Relaxed structures: Fm-3m Au(110) on Cmce LaOS(111)

5 cells of Au(110) on 1 of LaOS(111), with [1-1-1] along [1-10]; the film is strained by +1.5% and −4.5% in the plane and +2.7% along its normal. The learned potential PET-MAD placed the film on the substrate, for up to three pairs of terminations. DFT then relaxed up to 6 Å on each side of the interface, with the rest of the substrate held and the rest of the film rigid, and the same atoms of each slab alone.

The interface (Au40La20O20S20), relaxed in r2SCAN+rVV10:
100
Lattice="7.23 0 0 -2.4298 8.0192 0 0 0 44.8" pbc="T T F"
S 1.037 0.34 6.791
La 5.532 1.607 7.38
La 4.297 5.776 7.372
O 4.105 3.44 7.547
O 2.695 7.398 7.603
S 0.323 3.397 8.525
S -0.285 5.408 8.535
S 1.122 0.362 8.888
O 4.75 1.434 9.54
O 3.561 5.484 9.503
La 3.115 3.155 9.706
La 1.873 7.133 9.791
La 6.471 1.983 11.111
La 5.272 5.967 11.118
O 4.768 3.666 11.408
S 0.865 4.639 11.42
O 3.605 7.647 11.458
S 2.067 1.731 12.423
S 0.244 7.747 12.421
O 5.972 1.842 13.398
S 1.459 4.831 13.419
O 4.784 5.812 13.442
La 4.306 3.502 13.776
La 3.091 7.512 13.776
La 0.435 2.33 15.061
La -0.78 6.339 15.061
O 7.187 0.02 15.395
S 3.282 1.001 15.418
O 5.999 3.99 15.438
S 2.674 4.101 16.414
S 2.067 6.105 16.416
S 3.888 1.186 17.412
O -0.016 2.167 17.435
O -1.258 6.217 17.391
La 5.521 3.867 17.769
La 4.306 7.877 17.769
La 1.65 2.694 19.054
La 0.435 6.704 19.054
O 1.198 0.345 19.431
O -0.043 4.394 19.388
S 3.282 5.375 19.41
S 5.103 0.456 20.407
S 4.497 2.46 20.409
O 1.119 2.567 21.364
S 3.846 5.584 21.439
O -0.068 6.545 21.393
La 0.694 0.214 21.729
La -0.554 4.236 21.676
La 2.782 3.085 23.101
La 1.587 7.05 23.093
O 2.406 0.775 23.303
O 1.06 4.708 23.311
S 5.878 1.895 23.68
S 4.314 7.006 24.379
S 4.561 4.997 24.951
O 1.849 2.807 25.246
O 0.62 6.729 25.167
La 0.252 4.473 25.49
La 1.724 0.535 25.564
S 5.317 1.989 25.728
Au 4.487 4.918 27.514
Au 4.337 0.098 27.728
Au -0.396 1.674 27.681
Au 2.145 3.282 27.733
Au -0.399 6.477 27.973
Au 2.075 5.681 29.084
Au 4.381 7.289 29.076
Au 1.968 0.923 29.159
Au 4.444 2.519 29.153
Au -0.35 4.04 29.16
Au 4.426 0.076 30.638
Au -0.395 1.645 30.641
Au 4.469 4.913 30.575
Au 2.03 3.317 30.662
Au -0.369 6.488 30.783
Au 2.035 0.908 32.142
Au 4.439 2.5 32.109
Au -0.384 4.057 32.142
Au 2.061 5.691 32.129
Au 4.419 7.286 32.122
Au 4.452 0.08 33.667
Au -0.372 1.683 33.667
Au 2.034 3.287 33.667
Au 4.44 4.891 33.667
Au -0.384 6.495 33.667
Au 2.045 0.881 35.143
Au 4.451 2.485 35.143
Au -0.373 4.089 35.143
Au 2.033 5.693 35.143
Au 4.439 7.297 35.143
Au 4.456 0.077 36.725
Au -0.368 1.681 36.725
Au 2.038 3.284 36.725
Au 4.444 4.888 36.725
Au -0.38 6.492 36.725
Au 2.044 0.879 38.076
Au 4.45 2.483 38.076
Au -0.374 4.087 38.076
Au 2.032 5.691 38.076
Au 4.438 7.294 38.076

The strained slab of Fm-3m Au(110) alone (Au40), relaxed in r2SCAN+rVV10:
40
Lattice="7.23 0 0 -2.4298 8.0192 0 0 0 24" pbc="T T F"
Au 4.462 0.086 6.842
Au -0.356 1.686 6.843
Au 2.047 3.292 6.842
Au 4.447 4.901 6.844
Au -0.378 6.504 6.842
Au 2.048 0.888 8.215
Au 4.456 2.492 8.208
Au -0.371 4.095 8.209
Au 2.031 5.699 8.211
Au 4.438 7.303 8.216
Au 4.446 0.085 9.771
Au -0.379 1.689 9.772
Au 2.029 3.292 9.771
Au 4.436 4.893 9.771
Au -0.388 6.497 9.772
Au 2.031 0.885 11.211
Au 4.437 2.489 11.212
Au -0.385 4.093 11.212
Au 2.021 5.697 11.211
Au 4.426 7.3 11.21
Au 4.445 0.082 12.76
Au -0.379 1.686 12.76
Au 2.027 3.29 12.76
Au 4.433 4.894 12.76
Au -0.391 6.498 12.76
Au 2.037 0.884 14.235
Au 4.443 2.488 14.235
Au -0.381 4.092 14.235
Au 2.025 5.696 14.235
Au 4.431 7.3 14.235
Au 4.448 0.08 15.818
Au -0.376 1.683 15.818
Au 2.03 3.287 15.818
Au 4.436 4.891 15.818
Au -0.388 6.495 15.818
Au 2.037 0.882 17.169
Au 4.443 2.486 17.169
Au -0.381 4.09 17.169
Au 2.025 5.693 17.169
Au 4.431 7.297 17.169
